Relaxed structures from a DFT study of interstitial C near the interface of SiO2 on the polar faces of 4H-SiC

They can include metastable forms and reference structures, such as a clean host or a free molecule. Learned potentials proposed many of the starting structures, and made any amorphous part.

A periodic cell (C92H8O63Si120, charge -2), relaxed in r2SCAN:
283
Lattice="11.0972 0 0 -0.4268 11.089 0 -0.8096 0.6209 25.9901" pbc="T T T"
C 4.06 4.636 0.499
C 4.932 1.635 0.64
C 3.169 7.627 0.621
C 7.958 1.045 0.732
C 0.971 5.302 0.723
C 6.157 6.864 0.694
C 8.273 9.029 0.697
C 2.316 10.563 0.75
C 10.848 0.112 0.758
C 1.885 2.385 0.75
C 10.011 3.054 0.779
C 7.031 3.892 0.77
C 9.182 6.068 0.805
C 0.18 8.291 0.794
C 5.301 9.818 0.777
Si 3.626 2.899 1.231
Si 2.754 5.854 1.168
Si 6.592 2.179 1.345
Si 5.735 5.13 1.292
Si 7.852 7.322 1.348
Si 4.876 8.086 1.33
Si 1.893 8.821 1.335
Si 7.031 10.323 1.27
Si 1.456 0.664 1.374
Si 0.603 3.579 1.38
Si 8.735 4.319 1.384
Si -0.228 6.587 1.43
Si 9.979 9.501 1.374
Si 4.032 11.045 1.357
Si 9.632 1.367 1.491
C 2.748 5.843 3.12
C 6.591 2.153 3.228
C 3.616 2.899 3.157
C 5.726 5.112 3.189
C 7.873 7.319 3.228
C 4.876 8.072 3.21
C 1.902 8.806 3.22
C 7.031 10.313 3.186
C 4.032 11.037 3.232
C 1.464 0.67 3.251
C 9.597 1.391 3.324
C 0.614 3.611 3.255
C 8.732 4.357 3.256
C -0.226 6.573 3.28
C 9.995 9.523 3.253
Si 3.18 1.178 3.849
Si 5.306 3.387 3.838
Si 2.334 4.125 3.819
Si 4.447 6.34 3.821
Si 1.493 7.072 3.847
Si 6.589 8.571 3.835
Si 6.169 0.43 3.859
Si 0.205 1.897 3.915
Si 8.294 2.633 3.891
Si 10.441 4.844 3.89
Si 7.434 5.594 3.855
Si 9.577 7.805 3.885
Si 3.605 9.306 3.858
Si 0.615 10.026 3.872
Si 8.721 10.755 3.896
C 6.166 0.419 5.749
C 3.178 1.168 5.747
C 5.308 3.378 5.736
C 2.333 4.121 5.728
C 7.439 5.592 5.744
C 4.452 6.336 5.724
C 1.485 7.07 5.739
C 6.588 8.561 5.732
C 3.604 9.299 5.747
C 0.194 1.895 5.787
C 8.293 2.633 5.769
C 10.435 4.848 5.766
C 9.579 7.805 5.765
C 0.616 10.026 5.761
C 8.719 10.759 5.776
Si 1.475 0.664 6.395
Si 9.574 1.402 6.398
Si 6.583 2.142 6.387
Si 3.606 2.889 6.379
Si 0.627 3.626 6.388
Si 8.723 4.36 6.385
Si 5.729 5.105 6.371
Si 2.756 5.842 6.376
Si -0.225 6.576 6.378
Si 7.861 7.322 6.372
Si 4.881 8.063 6.369
Si 1.904 8.795 6.382
Si 10.005 9.532 6.395
Si 7.009 10.278 6.395
Si 4.033 11.022 6.384
C 7.861 7.33 8.246
C 1.471 0.668 8.275
C 9.572 1.409 8.272
C 6.581 2.142 8.27
C 3.605 2.885 8.264
C 0.625 3.629 8.265
C 8.727 4.364 8.258
C 5.73 5.106 8.253
C 2.753 5.845 8.262
C -0.225 6.583 8.252
C 4.881 8.066 8.257
C 1.903 8.799 8.264
C 10.004 9.542 8.27
C 7.008 10.284 8.277
C 4.03 11.022 8.271
Si 7.869 0.922 8.926
Si 4.878 1.654 8.93
Si 1.899 2.399 8.909
Si 10.015 3.131 8.905
Si 7.012 3.869 8.89
Si 4.024 4.609 8.906
Si 1.05 5.35 8.911
Si 9.152 6.104 8.87
Si 6.158 6.834 8.895
Si 3.183 7.568 8.912
Si 0.192 8.31 8.894
Si 8.291 9.052 8.905
Si 5.304 9.787 8.919
Si 2.326 10.526 8.908
Si -0.673 11.273 8.909
C 9.153 6.112 10.723
C 7.869 0.928 10.823
C 4.871 1.651 10.835
C 1.893 2.403 10.791
C 10.021 3.132 10.786
C 7.015 3.865 10.756
C 4.019 4.607 10.787
C 1.052 5.353 10.806
C 6.153 6.836 10.777
C 3.186 7.574 10.811
C 0.192 8.318 10.769
C 8.288 9.057 10.784
C 5.304 9.789 10.817
C 2.322 10.53 10.79
C -0.68 11.284 10.792
Si 1.46 0.679 11.399
Si 8.727 4.385 11.351
Si 5.745 5.094 11.391
Si -0.252 6.588 11.381
Si 7.867 7.309 11.402
Si 1.893 8.808 11.417
Si 10.002 9.55 11.395
Si 7.014 10.286 11.446
Si 9.571 1.429 11.479
Si 6.588 2.161 11.459
Si 3.584 2.893 11.462
Si 0.619 3.626 11.456
Si 2.765 5.845 11.454
Si 4.894 8.064 11.467
Si 4.017 11.004 11.472
C 1.456 0.674 13.25
C 8.757 4.385 13.152
C 5.74 5.069 13.22
C -0.256 6.58 13.24
C 6.579 2.149 13.349
C 7.869 7.303 13.269
C 1.88 8.809 13.29
C 10.007 9.548 13.261
C 7.006 10.287 13.332
C 9.573 1.427 13.433
C 3.56 2.889 13.365
C 0.623 3.622 13.37
C 2.783 5.864 13.355
C 4.905 8.061 13.396
C 4.006 10.977 13.391
Si 9.579 7.802 13.832
Si 3.146 1.149 13.931
Si 5.283 3.39 13.948
Si 10.395 4.865 13.899
Si 7.471 5.52 13.878
Si 1.427 7.084 13.882
Si 0.605 10.045 13.878
Si 8.723 10.761 13.936
Si 6.147 0.432 13.967
Si 0.215 1.889 13.98
Si 8.295 2.762 13.968
Si 2.305 4.173 14.029
Si 4.552 6.296 13.95
Si 6.642 8.541 13.96
Si 3.555 9.22 14.031
H 1.233 7.136 15.326
H 10.357 4.935 15.373
O 5.054 3.534 15.547
O 4.874 6.195 15.548
O 9.523 7.923 15.468
O 0.655 10.22 15.525
O 6.042 0.423 15.589
O 2.94 1.029 15.563
O 0.421 1.674 15.639
C 7.931 3.496 15.598
C 7.302 4.656 15.604
O 6.965 8.565 15.595
O 8.733 10.488 15.569
O 2.142 4.415 15.652
O 3.343 8.957 15.656
Si 8.467 8.975 16.129
Si 1.518 0.559 16.205
Si 5.533 4.912 16.448
H 10.273 1.829 17.011
O 2.451 6.726 17.028
Si 2.609 5.102 17.064
Si 3.082 8.21 17.095
Si 6.103 0.693 17.168
O 4.096 4.668 17.43
O 7.265 1.719 17.525
O 4.738 1.369 17.75
O 8.717 8.902 17.701
O 4.514 8.112 17.823
O 1.215 11.499 17.808
O 9.916 1.549 17.865
O 6.29 5.426 17.858
O 5.97 10.341 17.861
O 2.09 9.088 18.051
O 1.651 4.574 18.284
Si 8.53 2.143 18.408
O 8.644 3.743 18.645
Si 5.528 9.015 18.669
O 8.889 6.457 18.796
Si 1.482 10.318 18.913
Si 8.355 7.971 18.968
Si 4.534 2.187 19.14
O 6.755 8.08 19.126
Si 5.795 5.033 19.348
O 2.975 2.553 19.351
O 5.478 3.439 19.423
Si 1.905 3.718 19.63
Si 8.588 5.06 19.577
O 0.065 10.022 19.634
O 8.225 1.373 19.81
H 4.73 5.842 19.941
O 4.802 9.496 20.021
O 0.499 3.08 20.144
O 2.493 10.669 20.159
O 4.995 1.127 20.279
O 7.139 5.201 20.284
O 9.043 8.613 20.277
O 9.726 4.883 20.723
Si 4.046 10.749 20.669
Si -0.989 9.692 20.812
O 2.448 4.642 20.886
Si 8.709 1.147 21.309
Si -0.531 3.624 21.284
O 9.301 10.973 21.385
O 9.561 2.459 21.75
O 1.064 6.688 21.751
O -0.196 9.015 22.058
O 7.377 0.923 22.241
Si 1.66 5.234 22.169
O 4.513 10.674 22.229
O 0.416 4.213 22.493
Si 0.209 7.63 22.747
Si 5.626 11.524 23.062
O 9.973 6.804 23.201
O 2.53 5.507 23.512
O 5.226 1.573 23.832
O 1.15 7.91 24.044
O 8.834 4.465 24.096
O 4.115 3.702 24.223
O 9.767 2.038 24.324
O 5.08 5.994 24.308
O 3.938 8.188 24.266
O 6.679 8.247 24.276
O 2.382 10.116 24.328
O 8.704 10.381 24.334
O 6.15 10.649 24.309
O -0.002 11.242 24.331
O 2.624 1.584 24.359
Si 9.594 5.881 24.465
Si 3.679 5.178 24.606
Si 4.079 2.205 24.748
Si 5.321 7.516 24.819
Si 2.442 8.562 24.764
Si 7.311 9.674 24.836
Si 1.499 11.322 24.9
Si 9.631 11.629 24.887
Si 8.796 3.129 25.044
O 7.442 2.15 25.32
O -0.092 5.666 25.282
O 8.552 6.77 25.346
H 0.993 3.02 25.645
H 6.254 4.5 25.666
H -0.652 8.864 25.689
H 4.461 10.45 25.675

A periodic cell (C92H8O63Si120, charge -2), relaxed in r2SCAN:
283
Lattice="11.0972 0 0 -0.4268 11.089 0 -0.8096 0.6209 25.9901" pbc="T T T"
C 4.044 4.617 0.493
C 3.162 7.615 0.618
C 10.836 0.103 0.741
C 7.951 1.028 0.731
C 4.917 1.621 0.659
C 0.962 5.289 0.719
C 6.146 6.846 0.689
C 8.264 9.007 0.703
C 1.875 2.373 0.755
C 10.004 3.038 0.77
C 7.024 3.877 0.766
C 9.177 6.054 0.81
C 0.176 8.279 0.794
C 5.29 9.805 0.786
C 2.307 10.55 0.754
Si 3.615 2.887 1.234
Si 2.746 5.842 1.161
Si 6.587 2.162 1.342
Si 5.726 5.115 1.28
Si 7.843 7.305 1.347
Si 4.869 8.073 1.325
Si 1.889 8.808 1.334
Si 7.025 10.307 1.263
Si 1.444 0.651 1.366
Si 0.594 3.568 1.375
Si 8.732 4.304 1.379
Si -0.232 6.576 1.427
Si 9.973 9.491 1.362
Si 4.023 11.031 1.363
Si 9.625 1.354 1.482
C 2.751 5.837 3.119
C 1.465 0.663 3.248
C 6.596 2.146 3.23
C 3.618 2.894 3.161
C 5.728 5.103 3.185
C 7.874 7.31 3.23
C 4.88 8.063 3.211
C 1.906 8.798 3.222
C 9.999 9.516 3.247
C 7.034 10.306 3.187
C 4.034 11.03 3.24
C 9.601 1.384 3.32
C 0.616 3.604 3.254
C 8.735 4.35 3.254
C -0.22 6.566 3.281
Si 5.313 3.382 3.84
Si 2.339 4.121 3.818
Si 4.453 6.333 3.821
Si 1.498 7.066 3.847
Si 6.595 8.565 3.835
Si 6.174 0.426 3.86
Si 3.184 1.173 3.851
Si 0.209 1.891 3.915
Si 8.301 2.629 3.889
Si 10.445 4.84 3.889
Si 7.439 5.587 3.854
Si 9.583 7.8 3.883
Si 3.61 9.3 3.86
Si 0.619 10.021 3.87
Si 8.728 10.749 3.893
C 3.193 1.173 5.748
C 5.325 3.383 5.739
C 2.348 4.125 5.728
C 7.453 5.596 5.746
C 4.468 6.34 5.725
C 1.5 7.072 5.74
C 6.603 8.566 5.735
C 3.621 9.303 5.749
C 6.182 0.423 5.753
C 0.208 1.899 5.787
C 8.308 2.636 5.769
C 10.449 4.851 5.766
C 9.593 7.809 5.763
C 0.631 10.028 5.759
C 8.734 10.762 5.773
Si 1.49 0.668 6.395
Si 9.59 1.404 6.397
Si 6.6 2.147 6.391
Si 3.624 2.895 6.38
Si 0.643 3.629 6.388
Si 8.738 4.364 6.387
Si 5.746 5.109 6.374
Si 2.774 5.845 6.379
Si -0.211 6.58 6.379
Si 7.879 7.326 6.375
Si 4.898 8.067 6.372
Si 1.92 8.799 6.38
Si 10.019 9.537 6.394
Si 7.028 10.283 6.398
Si 4.049 11.028 6.386
C 1.496 0.673 8.271
C 9.595 1.413 8.27
C 6.606 2.147 8.275
C 3.635 2.894 8.265
C 0.653 3.635 8.262
C 8.75 4.368 8.259
C 5.756 5.114 8.258
C 2.781 5.85 8.265
C -0.203 6.591 8.251
C 7.886 7.335 8.251
C 4.908 8.072 8.26
C 1.929 8.805 8.259
C 10.025 9.55 8.267
C 7.034 10.291 8.284
C 4.056 11.03 8.274
Si 7.895 0.93 8.932
Si 4.904 1.663 8.938
Si 1.933 2.404 8.909
Si 10.044 3.134 8.9
Si 7.036 3.876 8.896
Si 4.055 4.615 8.916
Si 1.075 5.358 8.909
Si 9.178 6.106 8.874
Si 6.184 6.84 8.904
Si 3.209 7.575 8.912
Si 0.219 8.322 8.891
Si 8.317 9.057 8.909
Si 5.33 9.794 8.924
Si 2.353 10.532 8.906
Si -0.645 11.279 8.909
C 9.183 6.116 10.73
C 7.904 0.939 10.834
C 1.943 2.412 10.781
C 10.061 3.133 10.772
C 7.048 3.877 10.762
C 4.063 4.618 10.809
C 1.086 5.365 10.794
C 6.188 6.846 10.793
C 3.22 7.585 10.81
C 0.225 8.332 10.753
C 8.321 9.064 10.796
C 5.337 9.797 10.822
C 2.36 10.539 10.783
C -0.643 11.295 10.791
C 4.91 1.662 10.851
Si 1.506 0.693 11.39
Si 8.786 4.383 11.352
Si 5.786 5.107 11.411
Si 2.788 5.858 11.446
Si -0.216 6.594 11.393
Si 7.908 7.321 11.41
Si 1.923 8.82 11.41
Si 10.045 9.56 11.394
Si 9.617 1.444 11.475
Si 6.626 2.178 11.472
Si 3.623 2.905 11.481
Si 0.656 3.643 11.453
Si 4.923 8.076 11.474
Si 7.045 10.299 11.455
Si 4.05 11.012 11.478
C 8.814 4.387 13.137
C 1.515 0.688 13.239
C -0.213 6.619 13.219
C 0.687 3.624 13.307
C 5.806 5.109 13.273
C 2.809 5.882 13.341
C 7.919 7.318 13.287
C 1.92 8.831 13.279
C 10.046 9.575 13.258
C 7.043 10.311 13.341
C 9.625 1.457 13.434
C 6.626 2.184 13.378
C 3.624 2.918 13.421
C 4.941 8.078 13.414
C 4.05 10.99 13.394
Si 9.644 7.824 13.848
Si 3.197 1.157 13.947
Si 0.288 1.922 13.945
Si 7.577 5.538 13.872
Si 4.554 6.321 13.933
Si 1.445 7.109 13.866
Si 0.648 10.066 13.869
Si 8.77 10.789 13.933
Si 6.18 0.456 13.987
Si 8.353 2.801 13.969
Si 5.35 3.43 13.974
Si 2.305 4.192 14.001
Si 6.686 8.561 13.971
Si 3.578 9.237 14.044
Si -0.613 4.889 14.081
H 1.265 7.164 15.309
O 9.556 7.976 15.481
O 0.69 10.237 15.515
O 6.038 0.523 15.595
O 3.013 1.007 15.58
O 0.539 1.71 15.595
O 5.305 3.629 15.614
O 2.099 4.449 15.621
C 7.913 4.903 15.624
O 4.759 6.193 15.569
O 7.006 8.583 15.601
O 8.76 10.538 15.562
C 8.276 3.6 15.709
O 3.332 8.95 15.662
Si 8.502 9.032 16.145
Si 1.573 0.562 16.205
H 7.915 5.518 16.514
Si 5.09 4.936 16.559
H -0.553 2.018 16.788
Si 2.322 5.144 17.073
O 2.354 6.767 17.074
Si 3.034 8.246 17.121
Si 6.154 0.757 17.197
Si 8.555 2.799 17.358
O 7.263 1.851 17.458
O 9.906 1.955 17.514
O 3.796 4.633 17.478
O 6.131 5.33 17.73
O 8.739 9.002 17.714
O 5.98 10.346 17.742
O 1.623 0.433 17.809
O 4.785 1.377 17.838
O 4.471 8.14 17.841
O 2.044 9.128 18.059
O 1.393 4.58 18.274
O 8.565 3.971 18.469
Si 5.516 9.091 18.63
O 8.889 6.602 18.801
Si 1.435 10.35 18.943
Si 8.341 8.112 18.999
O 6.73 8.13 19.076
Si 4.467 2.221 19.189
O 2.888 2.586 19.215
Si 5.767 5.068 19.324
O 5.362 3.516 19.457
Si 8.594 5.173 19.514
Si 1.765 3.672 19.584
O 0.017 10.068 19.65
O 7.988 0.773 19.778
H 4.722 5.956 19.828
O 4.788 9.63 19.949
O 0.405 2.974 20.106
O 7.12 5.3 20.186
O 2.45 10.674 20.187
O 8.98 8.724 20.334
O 4.815 1.248 20.425
O 9.716 4.888 20.634
Si 4.005 10.803 20.699
O 2.339 4.575 20.841
Si 10.086 9.771 20.876
Si 8.565 1.004 21.18
Si -0.671 3.537 21.199
O 9.322 2.453 21.561
O 9.384 11.031 21.573
O 1.028 6.617 21.758
O -0.164 8.984 22.036
Si 1.553 5.13 22.147
O 4.494 10.631 22.242
O 7.37 0.894 22.373
O 0.291 4.122 22.431
Si 0.206 7.603 22.733
Si 5.612 11.471 23.092
O 9.96 6.798 23.208
O 2.452 5.355 23.496
O 5.185 1.486 23.896
O 1.165 7.87 24.03
O 8.804 4.462 24.105
O 9.757 2.03 24.288
O 4.161 3.674 24.25
O 5.014 5.987 24.283
O 3.935 8.202 24.266
O 6.684 8.191 24.281
O 2.36 10.111 24.33
O 8.681 10.35 24.349
O -0.02 11.215 24.335
O 2.586 1.595 24.385
O 6.09 10.57 24.356
Si 9.585 5.868 24.463
Si 3.637 5.134 24.581
Si 4.06 2.178 24.767
Si 5.302 7.497 24.806
Si 2.433 8.555 24.753
Si 7.293 9.635 24.837
Si 9.603 11.616 24.849
Si 1.476 11.315 24.9
Si 8.785 3.107 25.023
O 7.44 2.119 25.324
O -0.1 5.64 25.281
O 8.563 6.767 25.358
H 0.988 3.01 25.65
H 6.243 4.48 25.661
H -0.651 8.853 25.689
H 4.452 10.441 25.685

A periodic cell (C92H8O63Si120, charge -2), relaxed in r2SCAN:
283
Lattice="11.0972 0 0 -0.4268 11.089 0 -0.8096 0.6209 25.9901" pbc="T T T"
C 4.063 4.636 0.501
C 4.938 1.634 0.633
C 3.169 7.625 0.62
C 7.964 1.045 0.727
C 1.888 2.383 0.75
C 0.972 5.303 0.722
C 6.159 6.864 0.694
C 8.275 9.031 0.687
C 10.853 0.112 0.751
C 10.015 3.053 0.776
C 7.034 3.891 0.772
C 9.183 6.068 0.807
C 0.183 8.289 0.795
C 5.307 9.815 0.77
C 2.319 10.562 0.751
Si 3.63 2.897 1.226
Si 2.755 5.853 1.169
Si 6.597 2.175 1.343
Si 5.738 5.13 1.292
Si 7.854 7.325 1.345
Si 4.878 8.085 1.327
Si 1.895 8.818 1.337
Si 7.035 10.322 1.265
Si 1.46 0.662 1.373
Si 0.607 3.578 1.378
Si 8.739 4.318 1.385
Si -0.226 6.586 1.432
Si 9.982 9.501 1.368
Si 4.037 11.043 1.353
Si 9.636 1.365 1.487
C 2.75 5.84 3.12
C 6.593 2.148 3.228
C 3.62 2.894 3.154
C 5.728 5.109 3.19
C 7.875 7.317 3.226
C 4.877 8.069 3.209
C 1.904 8.801 3.224
C 9.998 9.518 3.249
C 7.034 10.308 3.184
C 4.035 11.033 3.231
C 1.468 0.665 3.251
C 9.601 1.385 3.32
C 0.618 3.606 3.254
C 8.735 4.353 3.256
C -0.223 6.569 3.282
Si 5.309 3.382 3.841
Si 2.339 4.121 3.82
Si 4.448 6.337 3.823
Si 6.591 8.568 3.836
Si 6.171 0.425 3.859
Si 3.184 1.174 3.854
Si 0.208 1.892 3.917
Si 8.297 2.628 3.889
Si 10.444 4.84 3.891
Si 7.437 5.591 3.854
Si 1.495 7.067 3.851
Si 9.58 7.801 3.887
Si 3.606 9.303 3.862
Si 0.618 10.022 3.877
Si 8.725 10.749 3.896
C 6.168 0.41 5.748
C 5.31 3.373 5.739
C 2.34 4.117 5.729
C 7.44 5.589 5.742
C 4.452 6.335 5.724
C 1.489 7.064 5.743
C 6.589 8.558 5.733
C 3.182 1.165 5.753
C 0.197 1.89 5.788
C 8.294 2.624 5.765
C 10.439 4.842 5.765
C 9.582 7.8 5.766
C 3.605 9.296 5.753
C 0.619 10.022 5.767
C 8.722 10.749 5.773
Si 1.478 0.662 6.406
Si 9.575 1.389 6.395
Si 6.584 2.131 6.386
Si 3.61 2.885 6.392
Si 0.635 3.621 6.388
Si 8.724 4.353 6.381
Si 5.728 5.102 6.369
Si 2.759 5.836 6.387
Si -0.222 6.569 6.381
Si 7.863 7.318 6.373
Si 4.882 8.059 6.376
Si 1.905 8.789 6.391
Si 10.007 9.525 6.403
Si 7.013 10.272 6.402
Si 4.035 11.018 6.394
C 8.725 4.347 8.248
C 5.724 5.102 8.245
C 7.861 7.321 8.244
C 1.474 0.663 8.286
C 9.572 1.386 8.261
C 6.578 2.12 8.262
C 3.608 2.878 8.283
C 0.638 3.62 8.259
C 2.756 5.832 8.278
C -0.221 6.57 8.252
C 4.883 8.055 8.264
C 1.903 8.786 8.273
C 10.007 9.527 8.277
C 7.012 10.273 8.285
C 4.032 11.011 8.282
Si 7.87 0.912 8.938
Si 1.903 2.393 8.935
Si 10.031 3.102 8.874
Si 6.992 3.849 8.862
Si 4.032 4.6 8.93
Si 1.049 5.335 8.924
Si 9.154 6.093 8.856
Si 6.161 6.821 8.902
Si 3.185 7.556 8.925
Si 0.192 8.291 8.909
Si 8.293 9.038 8.916
Si 5.308 9.775 8.931
Si 2.325 10.513 8.918
Si -0.67 11.258 8.921
Si 4.879 1.644 8.951
C 10.043 3.088 10.725
C 6.977 3.836 10.705
C 9.15 6.087 10.702
C 7.872 0.916 10.836
C 1.896 2.4 10.832
C 4.034 4.599 10.829
C 1.048 5.33 10.824
C 6.16 6.819 10.79
C 3.189 7.556 10.824
C 0.186 8.282 10.787
C 8.291 9.036 10.799
C 5.308 9.773 10.827
C 2.317 10.509 10.793
C -0.676 11.263 10.798
C 4.872 1.638 10.861
Si 8.717 4.318 11.2
Si 1.462 0.661 11.416
Si 5.771 5.082 11.418
Si -0.266 6.546 11.413
Si 7.878 7.289 11.408
Si 1.888 8.786 11.426
Si 10.008 9.532 11.414
Si 9.582 1.422 11.495
Si 6.598 2.154 11.5
Si 3.593 2.886 11.508
Si 0.59 3.613 11.486
Si 2.76 5.83 11.471
Si 4.9 8.05 11.48
Si 7.02 10.275 11.467
Si 4.011 10.986 11.479
C 8.702 4.237 12.922
C 1.475 0.659 13.264
C 5.809 5.075 13.289
C -0.291 6.516 13.29
C 7.894 7.263 13.281
C 1.872 8.776 13.295
C 10.011 9.537 13.274
C 7.018 10.274 13.35
C 9.596 1.433 13.412
C 6.581 2.156 13.395
C 0.554 3.619 13.433
C 2.777 5.844 13.374
C 4.916 8.043 13.416
C 3.999 10.954 13.372
C 3.566 2.908 13.453
Si 7.653 5.422 13.844
Si 10.152 4.785 13.897
Si 4.554 6.285 13.944
Si 1.404 7.054 13.898
Si 9.592 7.79 13.856
Si 0.61 10.028 13.888
Si 6.142 0.416 13.987
Si 3.163 1.128 13.95
Si 0.208 1.853 13.992
Si 5.337 3.393 13.96
Si 6.668 8.52 13.976
Si 3.55 9.206 14.035
Si 8.73 10.792 13.964
Si 2.237 4.174 14.054
Si 8.326 2.772 14.215
C 8.747 4.616 15.231
H 1.242 7.127 15.344
O 9.547 7.891 15.492
O 0.695 10.19 15.535
O 2.973 1.016 15.584
O 0.45 1.632 15.648
O 8.256 1.808 15.602
O 5.443 3.618 15.59
O 4.788 6.162 15.578
O 6.999 8.532 15.61
O 8.804 10.444 15.569
O 5.428 11.366 15.57
O 2.017 4.45 15.68
O 3.314 8.913 15.654
Si 8.504 8.964 16.138
Si 1.552 0.531 16.211
H 8.771 4.803 16.302
Si 5.191 4.9 16.535
C 7.648 1.846 16.912
Si 6.264 0.756 17.075
H 10.507 1.691 17.144
Si 2.406 5.116 17.113
O 2.419 6.732 17.097
Si 3.072 8.222 17.114
O 3.891 4.581 17.45
O 6.293 5.264 17.659
O 8.762 8.953 17.71
O 4.919 1.426 17.799
O 4.521 8.137 17.81
O 1.264 11.488 17.814
O 6.028 10.387 17.863
O 10.253 1.701 18.077
O 2.083 9.077 18.079
Si 8.725 2.233 18.261
O 1.511 4.578 18.353
O 8.91 3.857 18.582
Si 5.558 9.063 18.626
O 8.992 6.543 18.771
Si 1.488 10.318 18.93
Si 8.374 8.024 18.962
O 6.763 8.062 19.052
Si 4.583 2.208 19.161
O 3.012 2.608 19.319
Si 5.921 5.028 19.257
O 5.493 3.489 19.465
Si 8.761 5.124 19.529
O 0.067 10.02 19.639
O 8.161 1.554 19.683
Si 1.898 3.708 19.677
H 4.883 5.939 19.733
O 4.839 9.531 19.994
O 7.262 5.233 20.145
O 2.501 10.658 20.175
O 4.955 1.171 20.348
O 0.544 3.034 20.259
O 8.994 8.67 20.299
O 9.828 4.968 20.743
Si 4.059 10.756 20.668
Si 10.074 9.754 20.798
O 2.441 4.681 20.902
Si 8.649 1.242 21.177
Si -0.521 3.652 21.321
O 9.263 11.074 21.266
O 9.489 2.536 21.719
O 1.051 6.732 21.765
O 7.342 0.958 22.143
O -0.257 9.069 22.068
Si 1.649 5.276 22.186
O 4.524 10.65 22.23
O 0.417 4.248 22.543
Si 0.178 7.68 22.743
Si 5.634 11.542 23.02
O 9.956 6.834 23.208
O 2.535 5.553 23.521
O 5.228 1.584 23.805
O 1.122 7.956 24.043
O 8.838 4.473 24.097
O 4.099 3.71 24.215
O 9.771 2.04 24.313
O 5.09 5.993 24.312
O 3.929 8.176 24.266
O 6.667 8.264 24.273
O 2.403 10.126 24.337
O 8.724 10.373 24.328
O 6.189 10.689 24.274
O 0.008 11.246 24.326
O 2.628 1.588 24.36
Si 9.594 5.894 24.462
Si 3.68 5.188 24.605
Si 4.086 2.208 24.733
Si 5.32 7.519 24.817
Si 2.436 8.567 24.761
Si 7.316 9.689 24.82
Si 1.507 11.325 24.899
Si 9.638 11.632 24.875
Si 8.802 3.131 25.037
O 7.446 2.154 25.318
O -0.092 5.679 25.28
O 8.544 6.77 25.349
H 0.996 3.015 25.645
H 6.255 4.499 25.668
H -0.646 8.861 25.69
H 4.468 10.448 25.667
